Relaxed crystal structures

MgMnBr4 (R-3m), relaxed in r2SCAN+U+rVV10:
{"group": "R-3m", "cell": {"a": 3.845, "c": 37.588}, "sites": [["Mg", "3a", 0, 0, 0], ["Mn", "3b", 0, 0, 0.5], ["Br", "6c", 0, 0, 0.1261], ["Br", "6c", 0, 0, 0.2936]]}

Cs2MnBr6 (Fm-3m), relaxed in r2SCAN+U+rVV10:
{"group": "Fm-3m", "cell": {"a": 10.554}, "sites": [["Cs", "8c", 0.25, 0.25, 0.25], ["Mn", "4a", 0, 0, 0], ["Br", "24e", 0.2357, 0, 0]]}

CsMnCrBr6 (F-43m), relaxed in r2SCAN+U+rVV10:
{"group": "F-43m", "cell": {"a": 10.404}, "sites": [["Cs", "4c", 0.25, 0.25, 0.25], ["Mn", "4a", 0, 0, 0], ["Cr", "4b", 0.5, 0.5, 0.5], ["Br", "24f", 0.2558, 0, 0]]}

NaMnCrBr6 (P312), relaxed in r2SCAN+U+rVV10:
{"group": "P312", "cell": {"a": 6.663, "c": 6.007}, "sites": [["Cr", "1a", 0, 0, 0], ["Na", "1c", "1/3", "2/3", 0], ["Mn", "1f", "2/3", "1/3", 0.5], ["Br", "6l", 0.3155, 0.0101, 0.2481]]}

Cs2MnCrBr6 (I4/mmm), relaxed in r2SCAN+U+rVV10:
{"group": "I4/mmm", "cell": {"a": 7.51, "c": 10.986}, "sites": [["Cs", "4d", 0, 0.5, 0.25], ["Mn", "2a", 0, 0, 0], ["Cr", "2b", 0, 0, 0.5], ["Br", "8h", 0.2584, 0.2584, 0], ["Br", "4e", 0, 0, 0.2341]]}

Rb2MnCrBr6 (I4/m), relaxed in r2SCAN+U+rVV10:
{"group": "I4/m", "cell": {"a": 7.281, "c": 11.229}, "sites": [["Rb", "4d", 0, 0.5, 0.25], ["Mn", "2a", 0, 0, 0], ["Cr", "2b", 0, 0, 0.5], ["Br", "8h", 0.2056, 0.3102, 0], ["Br", "4e", 0, 0, 0.234]]}

CsMnCrBr6 (R3), relaxed in r2SCAN+U+rVV10:
{"group": "R3", "cell": {"a": 7.299, "c": 17.924}, "sites": [["Cs", "3a", 0, 0, 0.25], ["Mn", "3a", 0, 0, 0.0046], ["Cr", "3a", 0, 0, 0.5006], ["Br", "9b", 0.1023, 0.3444, 0.0856], ["Br", "9b", 0.8589, 0.6589, 0.9159]]}
